Relaxed surfaces of MnFe3As2B (P42/m)

Miller indices refer to the conventional cell with roughly a = 9.1 Å, c = 4.2 Å. A slab's termination, or an adsorbate's site, needn't be the most stable one. Unless it was free, the lattice is the bulk crystal's, which may come from another functional.

A (110) slab (16 As, 8 B, 24 Fe and 8 Mn atoms, net moment 81.6 μB), relaxed in r2SCAN with the first 16 atoms held:
56
Lattice="4.2252 0 0 0 12.8717 0 0 0 27.1842" pbc="T T F"
As 2.113 0.008 11.739
As 0 6.412 11.68
Fe 2.113 2.488 12.151
Fe 0 3.943 12.198
Mn 0 8.913 12.188
Fe 2.113 10.436 12.168
As 0 1.861 13.608
As 2.113 4.515 13.624
As 2.113 8.356 13.576
As 0 11.011 13.592
Fe 2.113 2.436 15.032
Mn 0 3.958 15.012
Fe 0 8.928 15.003
Fe 2.113 10.384 15.049
As 0 6.46 15.521
As 2.113 12.864 15.461
As 2.113 2.314 7.198
As 2.113 10.531 7.21
Fe 0 2.56 8.544
Mn 0 10.367 8.491
As 2.113 6.402 8.731
Fe 2.113 4 8.76
Fe 2.113 8.809 8.776
As 0 0.02 8.948
Mn 2.113 1.425 9.593
Fe 0 5.037 9.58
Fe 0 7.82 9.624
Fe 2.113 11.415 9.624
B 0.959 3.233 10.383
B 3.266 3.233 10.383
B 1 9.647 10.378
B 3.226 9.647 10.378
Fe 0 1.424 11.136
Mn 2.113 5.036 11.107
Fe 2.113 7.859 11.091
Fe 0 11.46 11.069
Fe 0 1.405 16.121
Fe 2.113 5.035 16.107
Mn 2.113 7.807 16.079
Fe 0 11.436 16.076
B 1.158 3.212 16.822
B 3.068 3.212 16.822
B 1.131 9.65 16.815
B 3.095 9.65 16.815
Fe 2.113 1.403 17.541
Fe 0 4.961 17.574
Fe 0 7.904 17.609
Mn 2.113 11.539 17.602
As 2.113 6.456 18.262
Fe 0 10.426 18.426
As 0 12.848 18.437
Mn 0 2.432 18.5
Fe 2.113 3.94 18.632
Fe 2.113 8.997 18.634
As 0 4.255 19.977
As 0 8.745 19.991

A (001) slab (24 As, 12 B, 36 Fe and 12 Mn atoms, net moment 126.6 μB), relaxed in r2SCAN:
84
Lattice="9.1017 0 0 0 9.1017 0 0 0 26.8139" pbc="T T F"
B 4.551 0 7.585
As 1.461 1.472 7.882
As 6.024 3.009 7.894
As 3.078 6.093 7.894
As 7.641 7.63 7.882
Mn 1.817 3.934 8.09
Mn 7.284 5.167 8.09
Fe 6.329 0.613 8.217
Fe 3.886 1.787 8.199
Fe 5.216 7.315 8.199
Fe 2.772 8.489 8.217
Fe 8.401 2.647 8.332
Fe 0.701 6.455 8.332
B 0 4.551 9.239
B 4.551 0 9.409
Fe 2.734 0.831 10.236
As 7.841 1.207 10.24
Mn 5.386 1.854 10.232
Fe 0.776 2.737 10.233
As 3.249 3.279 10.207
Fe 7.33 3.734 10.245
Fe 1.772 5.368 10.245
As 5.853 5.823 10.207
Fe 8.325 6.365 10.233
Mn 3.716 7.248 10.232
As 1.26 7.895 10.24
Fe 6.368 8.27 10.236
B 0 4.551 11.178
B 4.551 0 11.303
Fe 6.384 0.706 12.343
Fe 3.792 1.815 12.341
Fe 5.309 7.286 12.341
Fe 2.718 8.395 12.343
As 1.319 1.34 12.363
Fe 8.385 2.789 12.359
As 5.901 3.179 12.357
Mn 1.796 3.815 12.363
Mn 7.306 5.287 12.363
As 3.201 5.922 12.357
Fe 0.717 6.313 12.359
As 7.783 7.761 12.363
B 4.551 0 13.271
B 0 4.551 13.543
Fe 2.789 0.717 14.455
As 7.761 1.319 14.451
Mn 5.287 1.796 14.451
Fe 0.706 2.718 14.47
As 3.179 3.201 14.456
Fe 7.286 3.792 14.473
Fe 1.815 5.309 14.473
As 5.922 5.901 14.456
Fe 8.395 6.384 14.47
Mn 3.815 7.306 14.451
As 1.34 7.783 14.451
Fe 6.313 8.385 14.455
B 0 4.551 15.511
B 4.551 0 15.635
Fe 6.365 0.776 16.581
As 1.207 1.26 16.574
Fe 3.734 1.772 16.569
Fe 8.27 2.734 16.577
As 5.823 3.249 16.607
Mn 1.854 3.716 16.582
Mn 7.248 5.386 16.582
As 3.279 5.853 16.607
Fe 0.831 6.368 16.577
Fe 5.368 7.33 16.569
As 7.895 7.841 16.574
Fe 2.737 8.325 16.581
B 0 4.551 17.405
B 4.551 0 17.575
Fe 2.647 0.701 18.482
Fe 6.455 8.401 18.482
Fe 0.613 2.772 18.597
Fe 7.315 3.886 18.615
Fe 1.787 5.216 18.615
Fe 8.489 6.329 18.597
Mn 5.167 1.817 18.724
Mn 3.934 7.284 18.724
As 7.63 1.461 18.932
As 3.009 3.078 18.92
As 6.093 6.024 18.92
As 1.472 7.641 18.932
B 0 4.551 19.229

A (110) slab (16 As, 8 B, 24 Fe and 8 Mn atoms, net moment 82.1 μB), relaxed in r2SCAN:
56
Lattice="4.2252 0 0 0 12.8717 0 0 0 27.1681" pbc="T T F"
As 0 4.041 7.166
As 2.113 10.423 7.173
Fe 2.113 3.839 8.549
Mn 0 10.307 8.465
Fe 0 2.411 8.773
As 2.113 6.369 8.8
Fe 2.113 8.766 8.796
As 0 12.861 8.785
Fe 0 4.941 9.54
Mn 2.113 1.296 9.59
Fe 0 7.778 9.635
Fe 2.113 11.359 9.574
B 1.148 3.193 10.375
B 3.077 3.193 10.375
B 0.973 9.608 10.378
B 3.252 9.608 10.378
Fe 0 11.454 10.996
Fe 0 1.432 11.122
Mn 2.113 5.057 11.071
Fe 2.113 7.847 11.117
As 0 6.384 11.672
As 2.113 12.83 11.68
Fe 0 3.917 12.143
Fe 2.113 10.424 12.123
Fe 2.113 2.437 12.179
Mn 0 8.896 12.239
As 0 1.849 13.6
As 2.113 4.51 13.582
As 2.113 8.362 13.586
As 0 11.023 13.568
Mn 0 3.976 14.929
Fe 2.113 2.447 15.045
Fe 0 8.955 15.025
Fe 2.113 10.434 14.989
As 2.113 0.042 15.488
As 0 6.487 15.496
Fe 0 11.44 16.046
Fe 2.113 5.025 16.051
Mn 2.113 7.815 16.098
Fe 0 1.418 16.172
B 0.973 3.264 16.79
B 3.252 3.264 16.79
B 1.148 9.679 16.793
B 3.077 9.679 16.793
Fe 0 5.094 17.533
Fe 2.113 1.513 17.594
Fe 0 7.931 17.628
Mn 2.113 11.576 17.578
As 0 0.011 18.383
Fe 2.113 4.106 18.373
As 2.113 6.503 18.368
Fe 0 10.461 18.396
Fe 2.113 9.033 18.619
Mn 0 2.565 18.703
As 2.113 2.449 19.995
As 0 8.831 20.002

A (121) slab (32 As, 16 B, 48 Fe and 16 Mn atoms, net moment 167.2 μB), relaxed in r2SCAN:
112
Lattice="10.0346 0 0 3.5581 11.8991 0 0 0 26.3906" pbc="T T F"
As 3.665 2.726 7.238
As 10.545 8.805 7.224
Mn 5.644 1.167 7.46
Fe 2.391 7.177 7.622
As 7.297 3.104 7.796
As 4.102 9.07 7.774
B 11.388 5.402 8.303
Fe 8.396 9.234 8.347
B 8.188 11.313 8.341
Fe 1.535 3.263 8.401
Fe 6.134 10.508 8.544
Fe 9.4 4.552 8.555
Mn 3.408 4.853 8.65
Fe 10.184 10.812 8.75
Mn 10.175 7.028 8.927
Fe 3.467 1.019 8.965
Fe 7.507 1.239 9.324
Fe 4.245 7.228 9.31
Fe 5.218 2.798 9.383
Fe 12.066 8.76 9.355
B 5.479 0.586 9.623
B 2.22 6.547 9.643
As 9.669 2.446 9.695
As 6.473 8.431 9.712
As 12.416 11.203 9.913
As 5.579 5.262 9.953
Mn 7.491 3.611 10.296
Fe 11.127 4.766 10.346
Fe 4.258 9.54 10.338
Mn 7.865 10.672 10.378
As 2.996 3.116 10.461
As 9.818 9.066 10.475
As 8.828 5.801 10.624
As 5.588 11.804 10.578
B 6.327 1.832 11.03
B 3.095 7.8 11.053
Fe 3.356 5.609 11.243
Fe 10.189 11.559 11.222
Fe 4.271 1.166 11.377
Fe 11.087 7.09 11.395
Fe 8.421 1.416 11.664
Mn 5.225 7.326 11.667
Fe 5.196 3.537 11.811
Mn 11.955 9.516 11.823
Fe 9.335 3.745 12.109
Fe 6.057 9.742 12.11
Fe 3.806 11.22 12.22
Fe 6.988 5.257 12.258
B 7.263 3.108 12.497
B 4.014 9.039 12.484
As 11.525 5.054 12.813
As 8.278 11.047 12.802
As 0.578 1.821 12.978
As 7.327 7.77 13.022
Fe 2.438 0.142 13.212
Mn 6.121 1.303 13.207
Mn 9.251 6.103 13.183
Fe 2.899 7.264 13.178
As 4.759 5.584 13.413
As 11.603 11.535 13.368
As 3.846 2.352 13.578
As 10.652 8.258 13.589
B 8.109 4.298 13.894
B 4.881 10.266 13.906
Fe 8.383 2.149 14.133
Fe 5.089 8.085 14.17
Fe 6.037 3.661 14.282
Fe 12.873 9.563 14.28
Fe 10.176 3.869 14.579
Mn 6.975 9.789 14.568
Mn 0.112 0.08 14.724
Fe 6.951 5.99 14.727
Fe 4.285 0.316 14.996
Fe 11.101 6.24 15.014
Fe 1.982 1.796 15.148
Fe 8.741 7.746 15.169
B 5.8 11.505 15.338
B 9.045 5.574 15.361
As 6.544 1.605 15.766
As 3.307 7.5 15.813
As 2.341 4.29 15.929
As 9.112 10.239 15.915
Fe 4.245 2.639 16.044
Mn 11.065 8.633 16.013
Mn 7.881 3.794 16.095
Fe 4.637 9.765 16.052
As 9.793 2.143 16.437
As 6.514 8.102 16.478
B 3.117 0.859 16.748
As 5.702 4.959 16.695
As 12.457 10.874 16.679
B 9.892 6.82 16.768
Fe 10.154 4.608 17.008
Fe 6.864 10.545 17.035
Fe 1.093 0.177 17.081
Fe 7.865 6.166 17.066
Fe 11.904 6.386 17.426
Mn 5.196 0.378 17.464
Fe 8.746 8.493 17.64
Mn 1.93 2.552 17.74
Fe 5.972 2.854 17.835
Fe 2.762 8.797 17.847
Fe 3.802 4.143 17.99
B 10.741 7.992 18.049
Fe 10.534 10.071 18.043
B 3.984 2.003 18.088
As 8.074 4.302 18.595
As 4.793 10.235 18.616
Fe 2.946 0.228 18.769
Mn 9.728 6.239 18.931
As 1.672 4.68 19.153
As 8.385 10.5 19.167

A (211) slab (32 As, 16 B, 48 Fe and 16 Mn atoms, net moment 168.4 μB), relaxed in r2SCAN:
112
Lattice="10.0346 0 0 -3.5581 11.8991 0 0 0 26.3981" pbc="T T F"
As 0.315 0.533 7.192
As 3.676 6.43 7.24
Fe 1.722 4.798 7.583
Fe 4.925 10.848 7.591
As 6.852 0.888 7.774
As 0.134 6.744 7.75
Mn 2.546 0.912 8.254
Mn -1.951 8.308 8.338
B 5.983 9.094 8.33
B 2.756 3.117 8.368
Fe 5.769 6.976 8.419
Fe 4.798 2.298 8.631
Fe 0.723 2.644 8.66
Fe 4.002 8.552 8.719
Fe -2.918 10.733 8.936
Fe 3.943 4.715 8.964
Fe -0.109 4.951 9.31
Mn 2.147 6.517 9.336
Mn 3.052 10.902 9.299
Fe 8.883 0.546 9.357
B 5.139 10.211 9.633
B 1.908 4.262 9.651
As 7.703 6.233 9.713
As 4.419 0.274 9.85
As 8.556 3.026 9.939
As 1.761 8.928 9.994
Fe 6.696 1.354 10.321
Fe -0.126 7.276 10.313
As 1.096 0.873 10.446
Fe 3.03 2.502 10.352
Fe 6.262 8.444 10.352
As 4.37 6.799 10.506
As 5.345 3.605 10.627
As -1.498 9.508 10.573
B 1.013 5.557 11.07
B 4.241 11.515 11.076
Mn 0.729 3.332 11.242
Fe 3.985 9.307 11.237
Fe 3.08 4.836 11.406
Mn 6.349 10.8 11.406
Fe -1.093 5.127 11.633
Fe 2.181 11.035 11.708
Fe 8.975 1.303 11.805
Fe 2.209 7.215 11.845
Mn 4.84 1.526 12.111
Fe -1.923 7.486 12.103
Fe 7.141 3.009 12.242
Mn 0.368 8.978 12.244
B 6.942 0.804 12.444
B 0.154 6.745 12.434
As 2.677 2.805 12.811
As 5.894 8.764 12.793
As 6.791 5.548 12.973
As 0.026 11.427 13.032
Fe 4.942 3.879 13.205
Fe 1.246 5.007 13.184
Fe -1.886 9.805 13.214
Fe 4.453 10.933 13.193
As -0.666 3.385 13.366
As 2.604 9.263 13.425
As 0.241 0.107 13.587
As 3.501 6.048 13.605
B 6.01 2.109 13.954
B -0.794 8.066 13.964
Mn -1.008 5.834 14.155
Fe 2.254 11.803 14.156
Mn 8.113 1.386 14.287
Fe 1.283 7.326 14.295
Fe 3.978 1.61 14.593
Fe 7.185 7.597 14.553
Fe 7.214 3.776 14.69
Fe 0.453 9.685 14.765
Mn 3.046 4.012 14.992
Fe 6.315 9.976 14.992
Fe 5.41 5.505 15.161
Mn -1.369 11.479 15.156
B 5.153 3.297 15.322
B -1.653 9.255 15.328
As 0.859 5.304 15.825
As 4.05 11.207 15.771
As 5.025 8.012 15.892
Fe -0.111 0.411 16.046
As 1.822 2.04 15.952
Fe 3.133 6.368 16.046
Fe 6.256 1.558 16.078
Fe -0.514 7.535 16.085
As 7.634 5.884 16.404
As 8.534 2.639 16.548
As 0.838 11.786 16.459
As 1.692 8.579 16.685
B -2.547 10.549 16.747
B 4.256 4.6 16.765
Fe 4.069 2.366 17.042
Mn 6.342 3.91 17.1
Mn 7.248 8.294 17.062
Fe -0.531 9.86 17.088
Fe 5.452 10.096 17.434
Fe 2.278 4.078 17.462
Fe 2.195 0.269 17.738
Fe 5.392 6.26 17.679
Fe 8.155 0.614 17.767
Fe 3.625 7.836 17.979
B -3.396 11.695 18.03
Mn 0.373 2 18.144
B 3.412 5.717 18.068
Mn 1.311 6.504 18.06
As 6.101 2.025 18.625
As -0.774 8.068 18.648
Fe 4.47 3.964 18.807
Fe -2.362 10.014 18.815
As 2.603 2.38 19.206
As 5.719 8.382 19.158

A (001) slab (24 As, 12 B, 36 Fe and 12 Mn atoms, net moment 126.2 μB), relaxed in r2SCAN with the first 28 atoms held:
84
Lattice="9.1017 0 0 0 9.1017 0 0 0 25.9701" pbc="T T F"
B 0 4.551 11.365
B 4.551 0 11.507
Fe 6.366 0.71 12.492
As 1.31 1.322 12.492
Fe 3.78 1.797 12.492
Fe 8.367 2.784 12.492
As 5.892 3.176 12.492
Mn 1.801 3.797 12.492
Mn 7.301 5.304 12.492
As 3.21 5.926 12.492
Fe 0.735 6.318 12.492
Fe 5.322 7.305 12.492
As 7.792 7.78 12.492
Fe 2.735 8.392 12.492
B 4.551 0 13.478
B 0 4.551 13.619
Fe 2.784 0.735 14.605
As 7.78 1.31 14.605
Mn 5.304 1.801 14.605
Fe 0.71 2.735 14.605
As 3.176 3.21 14.605
Fe 7.305 3.78 14.605
Fe 1.797 5.322 14.605
As 5.926 5.892 14.605
Fe 8.392 6.366 14.605
Mn 3.797 7.301 14.605
As 1.322 7.792 14.605
Fe 6.318 8.367 14.605
B 0 4.551 7.641
B 4.551 0 7.728
As 1.443 1.427 8.098
As 6.006 3.039 8.109
As 3.096 6.063 8.109
As 7.658 7.674 8.098
Mn 1.858 3.874 8.217
Mn 7.244 5.228 8.217
Fe 8.465 2.809 8.349
Fe 0.637 6.293 8.349
Fe 6.336 0.643 8.354
Fe 3.867 1.754 8.363
Fe 5.235 7.347 8.363
Fe 2.765 8.459 8.354
B 0 4.551 9.478
B 4.551 0 9.565
As 7.812 1.275 10.338
As 1.289 7.827 10.338
Fe 2.728 0.803 10.392
Mn 5.364 1.853 10.395
Fe 0.765 2.72 10.381
As 3.234 3.265 10.354
Fe 7.306 3.747 10.385
Fe 1.796 5.355 10.385
As 5.868 5.837 10.354
Fe 8.337 6.382 10.381
Mn 3.738 7.249 10.395
Fe 6.373 8.299 10.392
B 0 4.551 15.678
B 4.551 0 15.758
Fe 6.348 0.79 16.725
As 1.201 1.239 16.695
Fe 3.721 1.764 16.711
Fe 8.265 2.77 16.721
As 5.805 3.264 16.739
Mn 1.811 3.709 16.735
Mn 7.291 5.393 16.735
As 3.297 5.837 16.739
Fe 0.837 6.332 16.721
Fe 5.38 7.338 16.711
As 7.9 7.862 16.695
Fe 2.754 8.312 16.725
B 4.551 0 17.718
B 0 4.551 17.725
Fe 2.631 0.687 18.615
Fe 6.471 8.415 18.615
Fe 0.578 2.696 18.698
Fe 7.279 3.9 18.705
Fe 1.823 5.202 18.705
Fe 8.524 6.406 18.698
Mn 5.133 1.837 18.865
Mn 3.968 7.264 18.865
As 2.948 3.057 19.145
As 6.154 6.044 19.145
As 7.586 1.493 19.155
As 1.516 7.609 19.155
